Relaxed point defects in B6GeLi (Cmce)

Each is one defect in a periodic cell, named by the atoms that it adds and removes. Nearby atoms may have rearranged, and its site needn't be the most stable one. Unless it was free, the lattice is the bulk crystal's, which may come from another functional.

One interstitial H atom (B72Ge12HLi12, charge +1), relaxed in r2SCAN+rVV10:
97
Lattice="6.1395 0 -8.4253 -3.0697 -5.5731 -8.4253 -3.0697 5.5731 -8.4253" pbc="T T T"
B -1.647 0.858 -20.79
Ge 0.027 1.854 -20.066
Li 0.035 -1.926 -19.725
B -2.097 -0.446 -19.668
B -0.983 -0.424 -18.275
B 0.978 -0.414 -18.276
B -0.007 1.099 -18.116
B 0.006 -1.639 -17.38
B -1.436 0.868 -17.126
B 1.425 0.881 -17.125
B -4.716 -0.868 -16.591
B -1.438 -0.869 -16.628
B 1.446 -0.857 -16.631
B 1.645 4.717 -16.594
B 3.066 -3.914 -16.386
B -0.007 1.66 -16.387
Ge 3.071 -1.875 -15.853
Ge -0.017 3.711 -15.856
Ge -3.07 -1.881 -15.85
B 0.008 -1.032 -15.712
B 3.066 4.479 -15.596
B 2.098 -5.133 -15.46
Li -0.002 -3.85 -15.541
B -5.166 0.431 -15.461
B -0.98 0.431 -15.466
B 0.983 0.433 -15.461
Li 3.16 1.944 -15.504
Li -3.014 1.957 -15.493
H 0.061 -2.025 -14.949
B -4.047 0.431 -14.058
B 0.978 -5.135 -14.022
Li 3.132 -3.642 -14.024
B -2.104 0.433 -14.047
B 2.086 0.426 -14.041
B 4.032 0.424 -14.045
Li -0.001 1.957 -14.009
B -3.082 -1.1 -13.91
B 3.067 -1.107 -13.901
B -0.002 4.483 -13.904
Ge 3.059 3.701 -13.664
Ge -0.04 -1.887 -13.271
B -0.011 -3.947 -13.072
B -3.071 1.663 -13.128
B 3.07 1.657 -13.119
B -4.503 -0.866 -12.913
B 4.502 -0.867 -12.908
B -1.689 -0.838 -12.899
B 1.669 -0.848 -12.87
B 1.423 4.699 -12.902
B -1.437 -4.716 -12.369
B -4.488 0.868 -12.405
B -1.65 0.881 -12.389
B 1.652 0.88 -12.379
B 4.504 0.873 -12.393
B -3.084 -1.648 -12.175
B 3.091 -1.646 -12.161
B -0.003 3.912 -12.176
Ge -3.064 -3.69 -11.633
Ge 0.002 1.867 -11.637
B -0.009 -4.499 -11.365
B -3.076 1.111 -11.401
B 3.085 1.114 -11.392
B -4.043 -0.421 -11.259
Li -2.983 3.655 -11.297
B -2.105 -0.415 -11.246
B 2.141 -0.402 -11.221
B 4.064 -0.413 -11.247
B -0.976 5.129 -11.243
Li 1.065 -2.33 -11.065
B -0.974 -0.436 -9.86
Li 3.529 -2.046 -9.776
Li -2.964 -1.935 -9.809
B 0.972 -0.428 -9.833
B 5.18 -0.412 -9.832
Li -0.065 3.609 -9.797
B -2.103 5.142 -9.821
B -3.072 -4.465 -9.692
B -0.006 1.094 -9.701
Ge -3.071 1.881 -9.457
Ge 3.068 1.889 -9.457
Ge -0.035 -3.71 -9.426
B 0.003 -1.653 -8.924
B -3.073 3.924 -8.902
B -1.656 -4.706 -8.687
B -1.429 0.866 -8.708
B 1.421 0.873 -8.698
B 4.713 0.88 -8.694
B -1.424 -0.871 -8.19
B 1.421 -0.863 -8.175
B -0.009 1.654 -7.968
B -0.003 -1.095 -7.184
B -0.982 0.428 -7.052
B 0.962 0.433 -7.036
B 2.073 0.431 -5.604
Li -0.062 1.917 -5.581
Ge -0.005 -1.869 -5.243
B 1.64 -0.872 -4.478

One interstitial H atom (B192Ge32HLi32, charge -1), relaxed in r2SCAN+rVV10:
257
Lattice="0 11.1462 8.4253 0 11.1462 -8.4253 -12.279 0 8.4253" pbc="T T T"
B -0.026 10.073 -7.166
B -0.981 11.594 -7.032
B -2.092 11.578 -5.606
B -3.059 10.054 -5.463
B -0.027 7.216 -4.67
B -3.07 12.805 -4.683
B -4.492 10.283 -4.472
B -1.631 10.285 -4.463
B -4.496 12.019 -3.953
B -1.647 12.02 -3.95
B -3.066 9.501 -3.739
Ge -3.072 7.452 -3.201
Ge 0.001 13.027 -3.2
B -0.014 6.663 -2.959
B -3.073 12.252 -2.957
Li -0.025 9.227 -2.897
B 0.001 17.826 -2.949
B -0.986 5.129 -2.813
B -4.046 10.725 -2.813
B -2.099 10.725 -2.813
Li -3.067 14.793 -2.849
B -0.973 16.298 -2.812
Li -0.01 3.634 -1.365
B -2.097 5.144 -1.396
Li -3.08 9.219 -1.368
B -7.11 10.726 -1.401
B -5.163 10.724 -1.401
B -0.979 10.722 -1.4
Li -6.149 14.792 -1.365
B -4.044 16.296 -1.399
B -2.092 16.297 -1.396
B -3.071 6.675 -1.256
B -0.001 12.247 -1.256
B -6.136 12.253 -1.258
B -3.066 17.822 -1.254
Ge -6.138 7.453 -1.012
Ge -0.005 7.453 -1.02
Ge -3.068 13.028 -1.011
B -3.072 3.925 -0.469
B -6.144 9.5 -0.474
B -0.004 9.495 -0.477
B -3.068 15.073 -0.471
B -0.006 20.647 -0.463
B -4.497 6.446 -0.259
B -1.646 6.443 -0.26
B -10.855 12.017 -0.262
B -7.562 12.021 -0.264
B -4.713 12.017 -0.261
B -1.426 12.016 -0.26
B -4.491 17.594 -0.259
B -1.638 17.59 -0.255
B -7.576 10.286 0.249
B -4.494 4.711 0.262
B -1.645 4.711 0.262
B -10.861 10.285 0.263
B -4.716 10.282 0.258
B -1.426 10.282 0.259
B -4.494 15.86 0.259
B -1.64 15.857 0.263
B 0.001 1.665 0.464
B -3.071 7.229 0.472
B -6.137 12.805 0.468
B 0 12.799 0.472
B -3.062 18.378 0.473
Ge -9.229 9.253 1.041
Ge -3.071 9.274 1.008
Ge -6.139 14.849 1.011
Ge -3.065 20.422 1.015
B -6.148 10.054 1.25
B -3.069 4.479 1.259
B 0 10.047 1.255
B -3.069 15.624 1.255
Li -3.051 1.93 1.363
B -8.235 6.005 1.402
B -4.048 6.006 1.4
B -2.095 6.007 1.4
Li -6.178 7.513 1.363
B -11.304 11.581 1.397
B -7.115 11.579 1.393
B -5.166 11.578 1.396
B -0.975 11.575 1.399
Li -9.206 13.074 1.364
Li -3.065 13.081 1.361
B -2.092 17.148 1.402
B -4.04 17.154 1.4
H -10.743 8.302 2.113
B -4.041 0.432 2.815
B -7.116 6.003 2.809
B -5.168 6.007 2.813
B -0.974 6.009 2.815
Li -9.393 7.555 2.808
B -10.182 11.582 2.815
B -8.225 11.593 2.82
B -4.046 11.576 2.811
B -2.094 11.576 2.813
Li -12.273 13.071 2.85
Li -6.15 13.075 2.849
B -7.113 17.154 2.812
B -5.16 17.152 2.813
B -0.973 17.151 2.809
Li -3.024 18.658 2.849
Li -6.136 1.933 2.851
Li -3.079 7.51 2.85
B -6.139 4.478 2.957
B -3.069 10.049 2.955
B -9.18 10.073 2.954
B -6.138 15.626 2.954
B -0.007 15.609 2.963
Ge -3.069 3.702 3.202
Ge -12.254 9.252 3.172
Ge -6.143 9.275 3.196
Ge 0.001 9.274 3.204
Ge -3.073 14.842 3.198
Ge -9.211 14.853 3.203
Ge -6.136 20.42 3.203
B -6.146 7.231 3.738
B -9.207 12.811 3.748
B -3.072 12.799 3.737
B -6.137 18.375 3.739
B -7.568 4.711 3.949
B -10.625 10.286 3.95
B -4.496 10.279 3.949
B -10.861 4.697 3.953
B -4.715 4.712 3.954
B -1.423 4.712 3.954
B -7.773 10.295 3.956
B -1.644 10.281 3.953
B -1.432 15.843 3.954
B -10.852 15.861 3.955
B -7.564 15.858 3.95
B -4.713 15.855 3.951
B -10.867 6.436 4.47
B -7.572 6.445 4.467
B -4.718 6.446 4.471
B -1.424 6.446 4.475
B -10.632 12.018 4.474
B -7.781 12.027 4.48
B -4.497 12.014 4.47
B -1.646 12.014 4.471
B -10.852 17.594 4.476
B -7.564 17.59 4.471
B -4.713 17.591 4.472
B -1.436 17.57 4.481
B -6.142 3.926 4.684
B -9.204 9.502 4.677
B -3.071 9.496 4.685
B -12.277 15.073 4.688
B -6.138 15.071 4.683
B -0.01 15.06 4.692
Ge -6.141 1.882 5.223
Ge -9.213 7.451 5.203
Ge -3.07 7.453 5.226
Ge -6.136 13.029 5.227
Ge 0 13.018 5.223
Ge -9.204 18.6 5.233
B -6.145 6.676 5.466
B -3.072 12.247 5.466
B -9.206 12.251 5.47
B -6.139 17.821 5.467
Li -9.217 3.649 5.571
B -11.306 5.142 5.611
B -5.166 5.15 5.612
B -7.119 5.152 5.608
Li -6.148 9.219 5.568
B -10.183 10.722 5.607
B -8.231 10.722 5.613
B -4.047 10.719 5.609
B -2.096 10.72 5.611
Li -9.207 14.782 5.578
Li -3.065 14.796 5.572
B -11.302 16.297 5.614
B -7.113 16.291 5.608
B -5.164 16.294 5.61
Li -6.136 20.367 5.58
B -8.23 21.868 5.613
B -10.186 5.151 7.024
B -8.237 5.15 7.024
Li -9.222 9.208 7.05
B -11.306 10.718 7.022
B -7.113 10.72 7.027
B -5.163 10.718 7.027
B -0.978 10.723 7.026
B -10.182 16.29 7.027
B -8.224 16.274 7.024
B -4.045 16.295 7.028
Li -3.068 9.218 7.069
Li -12.277 14.794 7.068
Li -6.151 14.794 7.066
Li -9.196 20.373 7.109
B -9.211 6.68 7.161
B -6.138 12.247 7.17
B -0.002 12.251 7.167
B -9.195 17.809 7.171
Ge -9.21 1.881 7.412
Ge -6.139 7.453 7.411
Ge -9.21 13.018 7.416
Ge -3.073 13.029 7.41
Ge -12.275 18.597 7.435
B -9.2 15.059 7.948
B -9.212 3.927 7.951
B -6.14 9.495 7.954
B -10.636 6.448 8.162
B -7.786 6.445 8.162
B -10.855 12.012 8.165
B -7.563 12.015 8.166
B -4.712 12.013 8.166
B -1.427 12.028 8.159
B -10.621 17.583 8.168
B -7.773 17.57 8.157
B -10.635 4.715 8.684
B -7.785 4.712 8.683
B -10.855 10.278 8.682
B -7.564 10.282 8.685
B -4.713 10.278 8.687
B -1.434 10.297 8.682
B -10.625 15.844 8.685
B -7.776 15.843 8.684
B -9.209 7.232 8.893
B -6.135 12.799 8.899
B -9.181 18.362 8.882
Ge -12.277 3.705 9.435
Ge -9.209 9.273 9.434
Ge -12.275 14.843 9.44
Ge -6.134 14.842 9.438
B -9.21 4.481 9.681
B -6.138 10.049 9.683
B -9.2 15.61 9.676
B -10.184 6.01 9.822
B -8.234 6.008 9.821
Li -12.274 7.51 9.782
Li -6.123 7.511 9.787
B -11.304 11.574 9.824
B -7.113 11.576 9.825
B -5.161 11.575 9.825
Li -9.204 13.086 9.788
B -10.178 17.125 9.826
Li -12.091 18.703 9.831
B -11.303 6.009 11.241
B -10.183 11.575 11.239
B -8.233 11.575 11.24
B -11.307 17.125 11.238
Li -9.207 7.508 11.281
Li -12.277 13.083 11.275
B -12.277 4.481 11.383
B -9.207 10.048 11.383
Ge -9.212 14.844 11.624
B -12.277 7.231 12.169
B -9.208 12.799 12.165
B -10.632 10.28 12.381
B -7.782 10.28 12.379
B -10.634 12.013 12.897
B -7.784 12.016 12.897
B -9.207 9.496 13.116
B -9.209 12.247 13.894
Li -12.274 9.209 14.013
B -10.183 10.72 14.04
B -11.306 10.721 15.455

One interstitial H atom (B192Ge32HLi32, atomic moments summing to 0.6 μB), relaxed in r2SCAN+rVV10:
257
Lattice="0 11.1462 8.4253 0 11.1462 -8.4253 -12.279 0 8.4253" pbc="T T T"
B -0.027 10.081 -7.179
B -0.987 11.596 -7.034
B -2.094 11.583 -5.613
Li 0 13.088 -5.575
B -3.063 10.052 -5.471
B -0.016 7.213 -4.674
B -3.069 12.805 -4.684
B -4.492 10.282 -4.474
B -1.643 10.292 -4.474
B -4.494 12.016 -3.954
B -1.642 12.02 -3.954
B -3.064 9.496 -3.743
B -0.001 15.073 -3.74
Ge -3.07 7.45 -3.202
Ge 0.001 13.029 -3.199
B -0.008 6.667 -2.955
B -3.07 12.249 -2.956
B 0 17.824 -2.954
Li -0.004 9.217 -2.864
Li -3.07 14.795 -2.85
B -0.98 5.139 -2.812
B -4.044 10.72 -2.815
B -2.091 10.722 -2.815
B -0.975 16.296 -2.814
Li -0.011 3.639 -1.362
B -2.097 5.147 -1.397
Li -3.076 9.215 -1.363
B -7.12 10.722 -1.398
B -5.167 10.72 -1.398
B -0.974 10.721 -1.401
Li -6.147 14.793 -1.363
Li -0.007 14.793 -1.361
B -4.045 16.296 -1.399
B -2.094 16.295 -1.398
B -3.071 6.677 -1.256
B -6.141 12.249 -1.257
B -0.001 12.249 -1.257
B -3.068 17.822 -1.256
Ge -6.14 7.451 -1.012
Ge -0.002 7.452 -1.014
Ge -3.071 13.026 -1.013
Ge 0 18.6 -1.006
B -3.072 3.926 -0.471
B -6.148 9.496 -0.469
B 0 9.496 -0.475
B -3.07 15.071 -0.472
B -0.006 20.65 -0.47
B -4.497 6.446 -0.259
B -1.646 6.444 -0.259
B -10.858 12.022 -0.263
B -7.568 12.021 -0.259
B -4.717 12.015 -0.26
B -1.427 12.016 -0.261
B -4.494 17.592 -0.26
B -1.642 17.59 -0.257
B -4.495 4.712 0.261
B -1.645 4.712 0.261
B -10.862 10.295 0.254
B -7.566 10.294 0.261
B -4.718 10.281 0.261
B -1.426 10.282 0.257
B -4.494 15.858 0.259
B -1.643 15.856 0.261
B -0.002 1.666 0.467
B -3.07 7.231 0.472
B -6.138 12.806 0.47
B -0.001 12.801 0.472
B -3.066 18.377 0.472
Ge 0 3.707 1.01
Ge -9.244 9.253 1.038
Ge -3.071 9.274 1.011
Ge -6.138 14.849 1.011
Ge 0 14.844 1.012
Ge -3.068 20.421 1.01
B -3.07 4.48 1.258
B 0 10.05 1.255
B -6.145 10.053 1.258
B -3.069 15.624 1.256
Li -3.066 1.941 1.359
B -8.233 6.001 1.4
B -4.046 6.007 1.4
B -2.095 6.008 1.399
Li -6.147 7.51 1.363
B -11.305 11.583 1.398
B -7.114 11.585 1.401
B -5.166 11.58 1.398
B -0.976 11.577 1.398
Li -9.203 13.09 1.364
Li -3.061 13.084 1.361
B -4.043 17.153 1.399
B -2.093 17.15 1.4
H -10.743 8.493 2.111
B -4.043 0.433 2.813
B -7.116 6.005 2.812
B -5.166 6.006 2.814
B -0.975 6.008 2.814
Li -9.311 7.501 2.841
B -10.182 11.584 2.814
B -8.222 11.596 2.822
B -4.046 11.578 2.812
B -2.095 11.577 2.813
Li -0.002 13.079 2.849
B -0.976 17.148 2.812
B -7.114 17.154 2.812
B -5.163 17.152 2.813
Li -3.056 18.654 2.849
Li -6.141 1.936 2.851
Li -3.072 7.509 2.851
Li -6.136 13.086 2.854
B -6.139 4.478 2.957
B 0.001 4.481 2.957
B -9.181 10.081 2.967
B -3.07 10.051 2.956
B -6.139 15.626 2.956
B -0.003 15.614 2.96
Ge -3.07 3.703 3.201
Ge -12.243 9.253 3.175
Ge -6.141 9.275 3.202
Ge -0.001 9.275 3.201
Ge -3.072 14.845 3.199
Ge -9.21 14.854 3.202
Ge -6.138 20.42 3.201
B -6.143 7.23 3.74
B 0.001 7.231 3.742
B -9.206 12.813 3.746
B -3.071 12.802 3.737
B -6.138 18.377 3.739
B -10.857 4.699 3.956
B -7.567 4.71 3.952
B -4.715 4.711 3.954
B -1.425 4.712 3.953
B -10.626 10.297 3.959
B -7.772 10.297 3.96
B -4.496 10.283 3.952
B -1.645 10.282 3.952
B -1.429 15.848 3.954
B -10.853 15.859 3.954
B -7.564 15.859 3.952
B -4.713 15.857 3.952
B -10.86 6.437 4.473
B -7.569 6.445 4.469
B -4.717 6.445 4.472
B -1.426 6.446 4.473
B -10.632 12.023 4.475
B -7.779 12.029 4.482
B -4.497 12.018 4.471
B -1.646 12.016 4.47
B -10.854 17.592 4.474
B -7.565 17.592 4.471
B -4.714 17.592 4.471
B -1.433 17.578 4.477
B -6.141 3.925 4.685
B -9.205 9.504 4.683
B -3.072 9.497 4.685
B -6.139 15.073 4.684
B -0.005 15.064 4.689
Ge -6.139 1.879 5.224
Ge -9.211 7.455 5.219
Ge -3.07 7.453 5.225
Ge -6.135 13.032 5.229
Ge -0.002 13.024 5.222
Ge -9.208 18.598 5.227
B -6.143 6.676 5.467
B -9.207 12.255 5.472
B -3.072 12.25 5.466
B -6.14 17.823 5.468
Li -9.21 3.648 5.574
B -11.306 5.144 5.614
B -5.166 5.149 5.612
B -7.117 5.15 5.61
Li -6.138 9.219 5.576
Li -0.002 9.216 5.576
B -10.181 10.728 5.614
B -8.232 10.726 5.616
B -4.046 10.723 5.61
B -2.097 10.722 5.61
Li -9.206 14.787 5.575
Li -3.072 14.796 5.572
B -11.304 16.295 5.613
B -7.114 16.294 5.609
B -5.164 16.296 5.611
Li -6.143 20.363 5.575
B -8.238 21.867 5.615
B -10.185 5.149 7.026
B -8.235 5.149 7.026
B -11.304 10.721 7.025
B -7.113 10.723 7.029
B -5.165 10.722 7.027
B -0.979 10.726 7.023
B -10.184 16.29 7.025
B -8.23 16.284 7.024
B -4.046 16.297 7.027
Li -9.216 9.215 7.062
Li -3.08 9.217 7.062
Li -6.145 14.794 7.065
Li -9.224 20.362 7.077
B -9.211 6.678 7.166
B -6.139 12.251 7.171
B -0.004 12.255 7.165
B -9.203 17.813 7.167
Ge -9.212 1.883 7.413
Ge -6.14 7.454 7.412
Ge -9.21 13.023 7.417
Ge -3.075 13.031 7.409
B -9.206 15.063 7.95
B -9.21 3.926 7.954
B -6.14 9.498 7.954
B -10.635 6.446 8.164
B -7.785 6.445 8.164
B -10.855 12.016 8.166
B -7.564 12.018 8.168
B -4.713 12.017 8.167
B -1.431 12.029 8.157
B -10.629 17.584 8.165
B -7.778 17.577 8.161
B -10.634 4.713 8.685
B -7.784 4.711 8.685
B -10.854 10.282 8.685
B -7.564 10.284 8.686
B -4.713 10.282 8.686
B -1.436 10.298 8.678
B -10.631 15.846 8.682
B -7.78 15.847 8.684
B -9.209 7.232 8.896
B -6.137 12.802 8.899
B -9.193 18.359 8.886
Ge -9.209 9.275 9.437
Ge -6.136 14.845 9.439
B -9.209 4.481 9.682
B -6.138 10.051 9.683
B -9.205 15.614 9.679
B -10.184 6.009 9.824
B -8.234 6.008 9.823
Li -12.272 7.51 9.786
Li -6.13 7.511 9.786
B -11.304 11.577 9.824
B -7.113 11.578 9.826
B -5.162 11.578 9.825
Li -9.201 13.082 9.789
B -10.18 17.132 9.821
Li -12.173 18.65 9.798
B -11.304 6.008 11.24
B -10.184 11.578 11.239
B -8.233 11.576 11.241
B -11.307 17.131 11.243
Li -9.21 7.509 11.277
B -9.208 10.05 11.384
Ge -9.21 14.844 11.626
B -9.207 12.801 12.166
B -10.635 10.283 12.379
B -7.783 10.281 12.381
B -10.635 12.017 12.897
B -7.784 12.015 12.9
B -9.211 9.497 13.114
B -9.21 12.249 13.894
B -10.187 10.723 14.037
B -11.309 10.727 15.449
